Crystal record: LiYAg2P2 (P-3m1)

LiYAg2P2 was modelled from LiLaAg2P2 (P-3m1; itself a constructed crystal) by replacing La by Y.

The geometry is from HSE06 (VASP, 520 eV cutoff) under symmetry constraints. Single-point runs followed with Hartree-Fock (VASP). Values from r2SCAN (VASP) and the machine-learned potential MACE-MPA-0 follow a separate relaxation.

Computing times, on virtual CPUs of a shared Intel Xeon server
Method | k-points | One run
HSE06 (VASP) | 4×4×3 | 8.5 min on 4 CPUs
r2SCAN (VASP) | 7×7×4 | 96 s on 1 CPU
Hartree-Fock (VASP) | 4×4×2 | 6 min on 2 CPUs
MACE-MPA-0 | n/a | under 1 s on 1 CPU
One run is the wall time to compute the 6-atom cell from scratch, at fixed geometry with those k-points, plus any analysis of its bands, orbitals and charges, which differs between methods. Semilocal runs correct the energies, forces and stresses of HSE06 (VASP) for a coarse k-mesh, and a single run's time leaves them out.

The formation energy's elemental references include orthorhombic P. Hartree-Fock is exact exchange with no correlation, and so no screening. Hartree-Fock typically makes a semiconductor's gap 5.9 eV too wide. The HSE06 k-mesh is coarse, which can put its gap about 0.05 eV off.

Property | Method and value
Band gap (eV) | HSE06 gives 0.49, r2SCAN gives 0.16, Hartree-Fock gives 5.43
Formation energy (eV/atom) | HSE06 gives −0.750, r2SCAN gives −0.751, MACE-MPA-0 gives −0.653
Volume per atom (Å³) | HSE06 gives 17.53, r2SCAN gives 17.59, MACE-MPA-0 gives 17.74
Bulk modulus (GPa) | MACE-MPA-0 gives 87
Shear modulus (GPa) | MACE-MPA-0 gives 37
Debye temperature from elasticity (K) | MACE-MPA-0 gives 321
Highest TO phonon at Γ (cm⁻¹) | MACE-MPA-0 gives 317

In HSE06 the valence edge is mainly P p and Ag d.

At 0 K, PBEsol in the program VASP finds no imaginary vibration at the zone centre.

The crystal is trigonal, P-3m1 (No. 164), with a = 4.225 Å, c = 6.803 Å. Its sites are Li 1a (0, 0, 0); P 2d (2/3, 1/3, 0.267); Ag 2d (1/3, 2/3, 0.158); Y 1b (0, 0, 1/2).